Relaxed surfaces of K2GeH6 (Fm-3m)

Miller indices refer to the conventional cell with roughly a = 7.9 Å. A slab's termination, or an adsorbate's site, needn't be the most stable one. Unless it was free, the lattice is the bulk crystal's, which may come from another functional.

A (211) slab (14 Ge, 84 H and 28 K atoms), relaxed in r2SCAN:
126
Lattice="11.1102 0 0 0 13.6072 0 0 0 26.7854" pbc="T T F"
Ge 2.777 4.17 7.701
K 2.778 0.852 7.844
H 8.34 6.48 7.874
H 5.573 0.954 8.036
H 11.092 0.955 8.033
K 8.332 1.077 7.986
H 1.631 5.144 8.214
H 3.924 5.145 8.215
H 8.346 7.156 8.187
H 1.174 12.571 8.713
H 4.381 12.571 8.717
H 9.892 12.595 8.748
H 6.772 12.594 8.752
H 8.333 3.612 8.853
H 2.777 3.407 9.136
K 5.685 3.32 9.431
K 10.98 3.321 9.433
Ge 5.56 13.541 9.405
Ge 11.105 13.54 9.401
K -0.001 10.176 9.468
K 5.556 10.176 9.47
H 2.777 10.092 9.634
H 8.333 10.051 9.617
H 1.2 0.911 10.072
H 4.356 0.911 10.075
H 6.729 0.917 10.121
H 9.936 0.916 10.118
H 1.574 8.127 10.312
H 3.98 8.127 10.313
H 7.13 8.095 10.311
H 9.537 8.095 10.311
H 0.011 12.579 10.782
H 5.544 12.58 10.788
K 2.777 5.736 10.898
K 8.333 5.659 10.855
Ge 8.333 9.05 10.969
Ge 2.777 9.077 10.973
H 5.578 5.472 11.129
H 11.087 5.474 11.132
K 2.778 12.438 11.062
K 8.332 12.426 11.059
H 7.143 10.037 11.674
H 9.523 10.038 11.673
H 1.587 10.057 11.689
H 3.967 10.057 11.689
H 1.179 3.55 11.858
H 4.377 3.547 11.855
H 6.754 3.541 11.893
H 9.911 3.544 11.896
H 2.776 8.106 12.357
H 8.334 8.095 12.359
Ge 5.56 4.53 12.54
Ge 11.105 4.533 12.544
K 0.004 1.112 12.621
K 5.552 1.109 12.633
K 5.557 7.955 12.594
K 11.108 7.959 12.596
H 8.32 0.945 12.845
H 2.79 0.951 12.847
H 1.19 5.52 13.192
H 4.365 5.515 13.19
H 6.744 5.511 13.215
H 9.921 5.516 13.217
H 1.589 12.632 13.57
H 3.967 12.628 13.595
H 7.142 12.622 13.594
H 9.522 12.627 13.569
H 0.013 3.591 13.941
H 5.542 3.584 13.938
Ge 2.773 0.006 14.245
Ge 8.338 0.003 14.241
K 2.781 3.427 14.152
K 8.329 3.424 14.164
K 2.775 10.188 14.192
K 8.335 10.184 14.189
H -0.001 10.048 14.426
H 5.556 10.037 14.428
H 1.579 0.994 14.893
H 3.956 0.989 14.93
H 7.154 0.986 14.927
H 9.532 0.991 14.89
H 1.189 8.105 15.112
H 4.366 8.086 15.096
H 6.746 8.086 15.096
H 9.92 8.105 15.112
K 0 5.717 15.726
K 5.555 5.705 15.723
H 2.755 12.67 15.656
H 8.356 12.669 15.654
Ge -0.001 9.093 15.816
Ge 5.556 9.066 15.812
K 5.556 12.407 15.887
K -0.001 12.484 15.93
H 2.789 5.563 15.998
H 8.321 5.564 16.003
H 1.202 10.048 16.474
H 4.352 10.016 16.473
H 6.759 10.016 16.473
H 9.906 10.048 16.474
H 1.604 3.619 16.664
H 3.977 3.625 16.71
H 7.133 3.625 16.713
H 9.507 3.62 16.667
H 0 8.092 17.169
H 5.555 8.051 17.151
K 2.777 7.967 17.315
K 8.333 7.967 17.317
K 2.648 1.216 17.354
K 8.463 1.215 17.352
Ge 2.772 4.602 17.38
Ge 8.338 4.603 17.384
H 5.555 1.129 17.649
H 0 0.924 17.933
H 1.561 5.548 18.033
H 9.55 5.548 18.038
H 3.952 5.572 18.068
H 7.158 5.572 18.073
H 11.097 10.986 18.598
H 4.409 12.998 18.571
H 6.702 12.998 18.571
H 2.76 3.581 18.749
K 0.001 3.459 18.8
H 8.351 3.581 18.752
K 5.554 3.683 18.942
H 11.103 11.663 18.911
Ge 5.555 0.365 19.084

A (211) slab (7 Ge, 42 H and 14 K atoms), relaxed in r2SCAN with the first 27 atoms held:
63
Lattice="5.5551 0 0 0 13.6072 0 0 0 27.4728" pbc="T T F"
H 2.778 8.099 11.446
K 0 1.134 11.675
Ge 0 4.536 11.675
K 0 7.938 11.675
H 2.778 0.972 11.903
H 1.191 5.508 12.362
H 4.364 5.508 12.362
H 1.587 12.635 12.591
H 3.968 12.635 12.591
H 0 3.563 13.05
Ge 2.778 0 13.278
K 2.778 3.402 13.278
K 2.778 10.205 13.278
H 0 10.044 13.507
H 1.587 0.972 13.966
H 3.968 0.972 13.966
H 1.191 8.099 14.194
H 4.364 8.099 14.194
H 2.778 12.635 14.653
K 0 5.67 14.882
Ge 0 9.071 14.882
K 0 12.473 14.882
H 2.778 5.508 15.111
H 1.191 10.044 15.569
H 4.364 10.044 15.569
H 1.587 3.563 15.798
H 3.968 3.563 15.798
H 1.138 12.333 7.912
H 4.417 12.333 7.912
K 0 9.896 8.404
H 2.778 9.905 8.624
Ge 0 13.17 8.74
H 1.14 0.651 9.134
H 4.415 0.651 9.134
H 1.578 7.978 9.403
H 3.977 7.978 9.403
Ge 2.778 8.975 10.015
H 0 12.32 10.053
K 2.778 12.338 10.103
K 2.778 5.6 10.161
H 0 5.532 10.319
H 1.579 9.992 10.672
H 3.976 9.992 10.672
H 1.201 3.57 11.021
H 4.354 3.57 11.021
H 0 8.103 16.284
K 2.778 1.165 16.452
Ge 2.778 4.55 16.503
K 2.778 7.953 16.561
H 0 1.006 16.725
H 1.574 5.503 17.169
H 3.981 5.503 17.169
H 1.18 12.653 17.353
H 4.375 12.653 17.353
H 2.778 3.538 17.853
K 0 3.396 17.988
K 0 10.217 18.016
Ge 0 0.009 18.084
H 2.778 9.858 18.624
H 1.199 0.935 18.782
H 4.356 0.935 18.782
K 2.778 12.399 19.434
H 0 12.543 19.423

A (331) slab (6 Ge, 36 H and 12 K atoms), relaxed in r2SCAN:
54
Lattice="5.5551 0 0 2.7776 12.1071 0 0 0 25.8582" pbc="T T F"
H 3.15 11 7.261
H 7.96 11 7.261
H 2.778 5.241 7.841
K 5.555 5.565 7.821
Ge 2.778 3.496 7.959
H 2.778 1.291 8.959
K 5.555 1.385 8.975
H 1.619 3.675 9.067
H 3.936 3.675 9.067
H 4.354 7.574 9.05
H 6.756 7.574 9.05
H 5.555 9.432 9.966
K 2.778 9.571 9.963
Ge 5.555 7.79 10.2
H 5.555 6.101 10.471
K 2.778 5.85 10.615
H 3.957 11.782 10.971
H 7.153 11.782 10.971
H 4.367 7.954 11.394
H 6.743 7.954 11.394
K 2.778 1.84 11.549
H 5.555 1.621 11.682
Ge 2.778 12.088 12.119
H 2.778 10.452 12.546
H 1.589 4.174 12.582
H 3.966 4.174 12.582
K 5.555 10.212 12.585
H 1.188 0.287 13.276
H 4.367 0.287 13.276
H 2.778 6.116 13.312
K 5.555 6.356 13.273
Ge 2.778 4.48 13.739
H 2.778 2.84 14.176
K 5.555 2.621 14.309
H 4.367 8.614 14.465
H 6.743 8.614 14.465
H 1.598 4.786 14.887
H 3.957 4.786 14.887
K 2.778 10.717 15.243
H 5.555 10.466 15.387
Ge 5.555 8.778 15.658
K 2.778 6.996 15.895
H 5.555 7.136 15.892
H 1.158 0.786 16.792
H 4.397 0.786 16.792
H 4.354 8.993 16.808
H 6.756 8.993 16.808
K 2.778 3.076 16.883
H 5.555 3.17 16.9
Ge 5.555 0.965 17.899
K 5.555 11.003 18.037
H 2.778 11.327 18.018
H 2.405 5.568 18.597
H 3.15 5.568 18.597

A (111) slab (3 Ge, 18 H and 6 K atoms), relaxed in r2SCAN:
27
Lattice="5.5551 0 0 -2.7776 4.8109 0 0 0 26.8993" pbc="T T F"
H 0 1.388 7.938
K 2.778 1.604 7.891
H -1.575 4.117 7.938
H 1.575 4.117 7.938
Ge 0 0 8.876
H 1.189 0.686 9.872
H 4.367 0.686 9.872
H 2.778 3.438 9.872
K 0 3.207 10.062
K 0 0 12.301
H -1.191 2.52 12.478
H 1.191 2.52 12.478
H 0 4.582 12.478
Ge 0 3.207 13.45
H 0 1.832 14.422
H -1.191 3.895 14.422
H 1.191 3.895 14.422
K 2.778 1.604 14.598
K 0 3.207 16.837
H 1.589 0.917 17.027
H 3.966 0.917 17.027
H 2.778 2.976 17.027
Ge 2.778 1.604 18.024
K 0 0 19.008
H 2.778 0.215 18.962
H 1.575 2.298 18.962
H 3.98 2.298 18.962

A (551) slab (10 Ge, 60 H and 20 K atoms), relaxed in r2SCAN:
90
Lattice="5.5551 0 0 2.7776 19.8357 0 0 0 26.0107" pbc="T T F"
Ge 5.555 0.214 7.643
H 5.555 2.082 7.732
K 2.778 2.371 7.68
H 5.183 7.938 7.683
H 5.927 7.938 7.683
H 3.994 11.76 8.143
H 7.116 11.76 8.143
K 5.555 17.915 8.26
H 2.778 18.037 8.251
H 1.169 0.317 8.752
H 4.386 0.317 8.752
H 2.778 13.625 9.019
K 5.555 13.786 9.012
H 1.58 4.358 9.083
H 3.975 4.358 9.083
Ge 2.778 11.959 9.235
H 2.778 10.309 9.604
K 5.555 10.225 9.696
H 4.373 16.052 10.078
H 6.737 16.052 10.078
Ge 2.778 4.449 10.237
H 2.778 6.122 10.179
K 5.555 6.224 10.226
K 5.555 2.463 10.418
H 2.778 2.743 10.352
H 3.964 12.176 10.475
H 7.146 12.176 10.475
H 5.555 17.949 10.934
K 2.778 18.202 10.897
Ge 5.555 16.272 11.25
H 1.185 8.404 11.422
H 4.37 8.404 11.422
H 1.592 4.496 11.451
H 3.963 4.496 11.451
K 2.778 14.337 11.648
H 5.555 14.621 11.578
H 1.192 0.622 12.21
H 4.363 0.622 12.21
K 2.778 10.531 12.327
H 5.555 10.223 12.4
H 4.366 16.507 12.415
H 6.745 16.507 12.415
Ge 5.555 8.567 12.627
H 5.555 6.896 12.827
K 2.778 6.623 12.866
K 2.778 2.712 13.145
H 5.555 2.439 13.184
Ge 5.555 0.767 13.384
H 3.967 12.663 13.595
H 7.143 12.663 13.595
H 2.778 18.947 13.61
K 5.555 18.639 13.684
H 4.363 8.712 13.801
H 6.747 8.712 13.801
H 2.778 14.549 14.433
K 5.555 14.833 14.363
H 1.185 0.93 14.588
H 4.37 0.93 14.588
H 1.592 4.838 14.56
H 3.963 4.838 14.56
Ge 2.778 12.898 14.761
K 5.555 10.969 15.114
H 2.778 11.221 15.077
H 4.369 16.994 15.536
H 6.741 16.994 15.536
K 5.555 6.872 15.592
H 2.778 6.591 15.659
K 5.555 3.11 15.785
H 2.778 3.213 15.832
Ge 2.778 4.885 15.773
H 3.959 13.118 15.932
H 7.151 13.118 15.932
K 2.778 18.945 16.315
H 5.555 18.862 16.407
Ge 5.555 17.211 16.776
H 1.58 4.976 16.928
H 3.975 4.976 16.928
K 2.778 15.384 16.999
H 5.555 15.545 16.992
H 4.386 9.018 17.259
H 6.724 9.018 17.259
H 5.555 11.134 17.76
K 2.778 11.255 17.75
H 4.338 17.41 17.868
H 6.772 17.41 17.868
H 0.372 1.397 18.328
H 5.183 1.397 18.328
K 2.778 6.964 18.331
H 5.555 7.253 18.279
Ge 5.555 9.12 18.368
